Relaxed point defects in ZrSiO4 (I41/amd)

Each is one defect in a periodic cell, named by the atoms that it adds and removes. Nearby atoms may have rearranged, and its site needn't be the most stable one. Unless it was free, the lattice is the bulk crystal's, which may come from another functional.

One interstitial Na atom (NaO64Si16Zr16, charge -1), loosely relaxed in r2SCAN:
97
Lattice="6.6236 -6.6236 5.9887 6.6236 6.6236 5.9887 -6.6236 -6.6236 5.9887" pbc="T T T"
O -1.225 -1.697 2.688
O 1.225 -1.611 2.655
Si 0.014 -1.645 3.736
Zr 3.343 1.675 3.744
O 3.312 -2.875 4.179
O 3.321 -0.436 4.154
O 0.051 -2.862 4.807
O -0.015 -0.418 4.801
Zr 0.033 -4.952 5.218
Si 3.308 -1.643 5.239
O 4.503 -4.91 5.627
O -2.042 -4.839 5.588
O 2.092 1.657 5.638
O 2.091 -4.968 5.679
O 4.53 1.673 5.664
O -4.496 -5.01 5.794
O 2.09 -1.64 6.31
O 4.531 -1.636 6.304
Si -3.155 -4.874 6.732
Si 3.318 -4.948 6.737
Zr 0 -1.643 6.736
Zr 6.626 -1.634 6.73
Si 3.303 1.665 6.726
Zr 6.517 4.888 6.72
O -0.026 -6.164 7.152
O 6.298 -6.119 7.168
O -0.005 -3.729 7.173
O 6.557 -3.698 7.157
O 6.619 0.429 7.155
O 6.618 2.844 7.156
Na -4.968 -6.452 7.461
O 3.336 -6.164 7.808
O -2.993 -6.112 7.787
O -3.24 -3.691 7.821
O 3.315 -3.731 7.807
O 3.302 0.449 7.8
O 3.296 2.878 7.803
Zr 3.313 -8.266 8.234
Si -0.008 -4.956 8.233
Si 6.467 -4.89 8.235
Zr 3.313 -1.643 8.233
Si 6.618 1.636 8.23
Zr -3.209 -8.348 8.254
O -1.157 -8.285 8.671
O 1.255 -8.239 8.658
O -1.214 -1.617 8.672
O 1.224 -1.624 8.66
O 5.399 -1.649 8.674
O 7.837 -1.629 8.651
O 7.808 -5.032 9.17
O 1.22 -4.977 9.292
O -1.194 -4.931 9.343
O 5.398 1.646 9.285
O 7.838 1.642 9.295
O 5.353 -4.857 9.38
Si 0.054 -8.264 9.737
Si 0.01 -1.629 9.735
Si 6.627 -1.643 9.732
Zr 3.314 1.667 9.717
Zr 9.93 1.659 9.729
Zr 3.279 -4.954 9.752
O 9.876 -2.867 10.149
O 3.271 -9.495 10.16
O 3.322 -7.048 10.165
O 3.262 -2.862 10.154
O 3.329 -0.419 10.178
O 9.917 -0.431 10.163
O 0.049 -9.487 10.796
O 0.021 -7.05 10.806
O -0.001 -2.872 10.783
O 6.666 -2.874 10.79
O 0.014 -0.431 10.832
O 6.617 -0.427 10.804
Zr -0.036 -11.563 11.223
Si 3.311 -8.272 11.228
Zr 0.002 -4.961 11.227
Zr 6.616 -4.957 11.246
Si 3.3 -1.655 11.234
Si 9.879 -1.654 11.22
O 2.095 -4.961 11.665
O 4.535 -4.959 11.675
O 2.099 -8.27 12.307
O 4.54 -8.279 12.285
O 4.54 -1.705 12.28
O 11.09 -1.683 12.286
O 2.089 -1.637 12.315
O 8.68 -1.633 12.302
Si 3.317 -4.973 12.732
Zr 6.621 -1.645 12.728
O 6.635 -6.176 13.151
O 6.641 -3.744 13.164
O 3.31 -6.19 13.795
O 3.325 -3.772 13.816
Zr 3.314 -8.248 14.226
Si 6.632 -4.966 14.232
O 5.409 -4.973 15.297
O 7.843 -4.974 15.318

One interstitial Na atom (NaO64Si16Zr16, atomic moments summing to 0.8 μB), loosely relaxed in r2SCAN:
97
Lattice="6.6236 -6.6236 5.9887 6.6236 6.6236 5.9887 -6.6236 -6.6236 5.9887" pbc="T T T"
O -1.239 -1.704 2.69
O 1.215 -1.629 2.66
Si 0.002 -1.653 3.737
Zr 3.354 1.679 3.74
O 3.32 -2.872 4.187
O 3.312 -0.418 4.154
O 0.038 -2.865 4.815
O -0.022 -0.418 4.8
Zr 0.03 -4.956 5.22
Si 3.31 -1.632 5.237
O 4.503 -4.916 5.627
O -2.044 -4.845 5.591
O 2.087 1.658 5.631
O 2.087 -4.967 5.67
O 4.524 1.665 5.662
O -4.507 -5.018 5.792
O 2.089 -1.631 6.308
O 4.532 -1.625 6.306
Si 3.312 -4.951 6.734
Si -3.164 -4.878 6.731
Zr 0 -1.642 6.735
Zr 6.627 -1.629 6.73
Si 3.296 1.663 6.725
Zr 6.528 4.893 6.723
O 6.622 2.831 7.145
O -0.015 -6.164 7.158
O 6.303 -6.104 7.17
O 0.001 -3.729 7.169
O 6.567 -3.692 7.152
O 6.626 0.424 7.159
Na -4.968 -6.463 7.482
O 3.327 -6.165 7.811
O -2.992 -6.105 7.799
O -3.253 -3.692 7.819
O 3.311 -3.731 7.802
O 3.295 0.447 7.803
O 3.284 2.877 7.803
Zr -3.215 -8.355 8.245
Zr 3.315 -8.266 8.23
Si 0 -4.951 8.236
Si 6.476 -4.879 8.239
Zr 3.311 -1.645 8.234
Si 6.624 1.636 8.23
O -1.148 -8.292 8.664
O 1.261 -8.25 8.663
O 5.396 -1.653 8.668
O -1.219 -1.623 8.665
O 1.222 -1.63 8.661
O 7.837 -1.639 8.656
O 7.819 -5.02 9.179
O 1.226 -4.968 9.299
O -1.192 -4.918 9.342
O 5.399 1.65 9.283
O 7.842 1.646 9.304
O 5.357 -4.847 9.379
Si 0.053 -8.269 9.738
Si 0.003 -1.631 9.734
Si 6.621 -1.647 9.733
Zr 3.32 1.666 9.718
Zr 9.933 1.666 9.724
Zr 3.283 -4.955 9.751
O 3.277 -9.499 10.162
O 3.326 -7.048 10.158
O 3.275 -2.864 10.153
O 9.89 -2.867 10.153
O 3.335 -0.417 10.171
O 9.917 -0.424 10.158
O 0.044 -9.491 10.804
O 0.018 -7.047 10.801
O -0.009 -2.873 10.782
O 6.66 -2.876 10.795
O 0.004 -0.417 10.818
O 6.61 -0.426 10.802
Zr -0.041 -11.568 11.229
Si 3.315 -8.27 11.226
Zr 0.004 -4.957 11.231
Zr 6.612 -4.96 11.244
Si 3.31 -1.653 11.233
Si 9.883 -1.647 11.221
O 2.094 -4.976 11.656
O 4.535 -4.972 11.675
O 2.099 -8.265 12.302
O 4.541 -8.278 12.29
O 4.553 -1.704 12.278
O 11.083 -1.672 12.295
O 2.099 -1.632 12.31
O 8.675 -1.628 12.297
Si 3.312 -4.986 12.73
Zr 6.62 -1.643 12.73
O 6.642 -6.176 13.155
O 6.651 -3.744 13.157
O 3.309 -6.201 13.799
O 3.315 -3.792 13.815
Zr 3.31 -8.251 14.224
Si 6.639 -4.96 14.232
O 5.412 -4.961 15.297
O 7.847 -4.965 15.326

One interstitial Na atom (NaO168Si42Zr42, charge +1), relaxed in r2SCAN:
253
Lattice="-13.2472 0 5.9887 -6.6236 -13.2472 0 3.3118 3.3118 14.9718" pbc="T T T"
O -4.531 -8.269 0.329
Si -3.312 -4.955 0.746
O -6.933 -12.76 1.182
O -6.688 -10.33 1.153
O -9.936 -12.806 1.815
O -3.307 -6.171 1.821
O -3.319 -3.737 1.82
Si -6.773 -11.512 2.245
Si -6.625 -4.953 2.25
Zr -3.344 -1.65 2.252
O -7.845 -8.273 2.675
O -5.404 -8.27 2.665
O -1.229 -1.708 2.662
O -5.416 -1.645 2.674
O -12.037 -11.594 3.311
O -7.844 -4.957 3.323
O -5.404 -4.962 3.321
O -7.895 -11.489 3.383
Si -6.62 -8.275 3.742
Zr -9.934 -4.97 3.742
Zr -3.314 -4.958 3.745
Si -6.634 -1.656 3.746
Zr -9.967 -11.581 3.756
O -9.953 -9.497 4.168
O -9.939 -7.058 4.169
O -3.313 -7.05 4.169
O -9.958 -2.876 4.177
O -3.318 -2.869 4.166
O -3.303 -0.431 4.164
O -13.23 -9.505 4.811
O -6.595 -9.503 4.807
O -13.248 -7.07 4.811
O -6.624 -7.06 4.819
O -6.616 -2.875 4.818
O -6.631 -0.436 4.82
O -0.021 -0.427 4.788
Zr -13.216 -11.59 5.225
Zr -6.632 -11.589 5.247
Si -9.938 -8.279 5.241
Zr -13.25 -5.002 5.225
Zr -6.619 -4.969 5.243
Si -3.3 -1.651 5.238
Si -9.935 -1.662 5.253
O -15.288 -11.491 5.6
O -11.146 -11.597 5.671
O -8.71 -11.598 5.684
O -11.16 -4.976 5.67
O -8.715 -4.975 5.665
O -4.529 -4.967 5.666
O -2.091 -4.961 5.664
O -17.752 -11.648 5.797
O -15.337 -8.277 6.307
O -11.154 -8.282 6.317
O -8.713 -8.291 6.307
O -4.533 -8.267 6.318
O -8.705 -1.711 6.321
O -2.078 -1.658 6.306
O -11.155 -1.63 6.336
O -4.518 -1.649 6.31
Si -9.927 -11.6 6.75
Si -16.409 -11.514 6.737
Zr -13.245 -8.293 6.74
Zr -6.622 -8.277 6.738
Si -9.934 -4.998 6.732
Si -3.309 -4.967 6.739
Zr -13.37 -1.759 6.711
Zr -6.59 -1.66 6.732
O -13.239 -10.379 7.163
O -6.613 -10.376 7.156
O -13.249 -6.204 7.158
O -6.625 -6.188 7.163
O -13.254 -3.778 7.156
O -6.614 -3.749 7.163
O -6.624 0.433 7.168
O 0.014 0.437 7.153
Na -11.592 0.168 7.485
O -9.935 -10.378 7.815
O -16.495 -10.332 7.83
O -9.932 -6.206 7.812
O -3.31 -6.186 7.814
O -9.929 -3.779 7.814
O -3.307 -3.747 7.81
O -3.306 0.427 7.815
O -9.626 0.486 7.8
Si -13.228 -11.594 8.241
Zr -9.935 -8.295 8.234
Zr -3.314 -8.275 8.239
Zr -16.556 -8.244 8.24
Si -13.248 -4.996 8.239
Si -6.62 -4.969 8.237
Zr -3.288 -1.66 8.238
Si 0.006 1.653 8.232
Zr -9.812 -1.759 8.26
O -12.027 -1.63 8.635
O -14.465 -8.276 8.662
O -12.026 -8.286 8.661
O -7.842 -8.285 8.656
O -5.402 -8.279 8.662
O -7.793 -1.688 8.669
O -5.373 -1.653 8.659
O -1.204 -1.655 8.654
O -18.678 -11.648 9.175
O -14.428 -11.554 9.343
O -12.007 -11.6 9.307
O -14.467 -4.972 9.307
O -12.022 -4.975 9.3
O -7.843 -4.964 9.306
O -5.402 -4.971 9.31
O -1.215 1.652 9.302
O 1.222 1.656 9.308
Zr -16.507 -11.562 9.739
Si -13.245 -8.279 9.734
Si -6.624 -8.281 9.731
Zr -9.931 -5.003 9.743
Zr -3.309 -4.966 9.733
Si -13.247 -1.661 9.719
Si -6.573 -1.659 9.746
Si 0.014 -1.656 9.728
Zr -3.304 1.648 9.736
O -9.928 -0.445 10.117
O -16.568 -9.489 10.163
O -9.937 -9.507 10.158
O -9.938 -7.071 10.157
O -3.298 -7.059 10.169
O -9.909 -2.882 10.154
O -3.303 -2.877 10.158
O -3.297 -0.439 10.159
O -13.241 -9.493 10.813
O -6.624 -9.499 10.805
O -13.246 -7.056 10.804
O -6.627 -7.06 10.803
O -13.224 -2.875 10.795
O -6.595 -2.876 10.813
O -6.607 -0.432 10.803
O 0.012 -0.436 10.8
Zr -13.231 -11.583 11.238
Si -16.562 -8.267 11.235
Si -9.944 -8.29 11.231
Si -3.301 -8.281 11.239
Zr -13.247 -4.97 11.23
Zr -6.62 -4.968 11.231
Si -3.304 -1.658 11.231
Si -9.927 -1.646 11.22
Zr -0.003 1.657 11.224
O -17.776 -11.595 11.614
O -15.345 -11.589 11.649
O -11.152 -4.969 11.647
O -8.716 -4.972 11.65
O -4.53 -4.965 11.655
O -2.09 -4.956 11.65
O -4.528 1.655 11.654
O -2.091 1.658 11.655
O 2.088 1.668 11.662
O -15.341 -8.273 12.303
O -11.162 -8.28 12.303
O -8.724 -8.281 12.301
O -4.529 -8.281 12.306
O -4.525 -1.651 12.304
O -2.087 -1.656 12.304
O -11.152 -1.646 12.281
O -8.708 -1.642 12.291
Si -16.572 -11.588 12.717
Zr -13.251 -8.276 12.729
Zr -6.643 -8.271 12.719
Si -9.935 -4.965 12.725
Si -3.308 -4.955 12.722
Zr -13.238 -1.658 12.719
Zr -6.615 -1.652 12.73
Zr -0.001 -1.658 12.721
Si -3.311 1.659 12.727
O -13.247 -6.184 13.149
O -6.632 -6.179 13.144
O -13.242 -3.746 13.146
O -0.025 0.436 13.142
O -13.255 -10.369 13.154
O -6.638 -10.367 13.151
O -6.627 -3.742 13.15
O -6.63 0.44 13.152
O -16.576 -10.369 13.79
O -9.946 -10.368 13.796
O -9.939 -6.183 13.797
O -3.303 -6.178 13.793
O -9.935 -3.741 13.79
O -3.31 -3.738 13.798
O -9.949 0.44 13.789
O -3.316 0.44 13.8
Zr -9.947 -8.276 14.22
Zr -3.366 -8.25 14.216
Si -13.246 -4.965 14.222
Si -6.627 -4.962 14.222
Zr -9.929 -1.652 14.217
Zr -3.31 -1.644 14.223
Si -6.636 1.658 14.226
Si -0.049 1.654 14.209
O -14.473 -8.282 14.649
O -7.865 -8.281 14.646
O -5.444 -8.238 14.613
O -12.017 -1.655 14.639
O -7.842 -1.65 14.647
O -5.403 -1.649 14.65
O -1.219 -1.65 14.647
O -12.034 -8.279 14.653
O -14.465 -4.965 15.295
O -12.027 -4.967 15.296
O -7.846 -4.963 15.294
O -5.406 -4.957 15.293
O 1.171 1.627 15.286
O -7.855 1.657 15.3
O -5.419 1.659 15.302
O -1.249 1.664 15.296
Si -13.255 -8.281 15.722
Si -6.645 -8.273 15.714
Zr -9.936 -4.965 15.716
Zr -3.315 -4.93 15.716
Si -6.624 -1.65 15.722
Zr -9.94 1.659 15.721
Zr -3.333 1.662 15.719
O -9.942 -9.5 16.138
O -9.936 -7.056 16.138
O -9.933 -2.872 16.139
O -3.314 -2.859 16.147
O -9.933 -0.43 16.146
O -3.314 -0.424 16.149
O -16.548 -9.499 16.154
O -13.262 -9.498 16.802
O -13.259 -7.064 16.799
O -6.633 -7.057 16.79
O -13.239 -2.875 16.79
O -6.624 -2.87 16.795
O -6.628 -0.432 16.798
Si -9.944 -8.278 17.203
Zr -13.249 -4.965 17.215
Zr -6.626 -4.963 17.215
Si -9.934 -1.655 17.213
Zr -6.631 1.655 17.225
O -11.159 -4.979 17.643
O -8.717 -4.965 17.634
O -4.544 1.654 17.65
O -8.717 1.665 17.66
O -15.344 -8.287 18.33
O -11.161 -8.285 18.269
O -11.154 -1.662 18.288
O -8.718 -1.657 18.292
Zr -13.24 -8.277 18.708
Si -9.934 -4.977 18.708
Si -9.941 1.665 18.722
O -13.276 -6.192 19.147
O -13.245 -3.748 19.136
O -6.602 2.884 19.167
O -9.961 0.429 19.788
O -9.942 2.866 19.825
Si -13.251 -4.964 20.212
O -12.026 -1.647 20.635
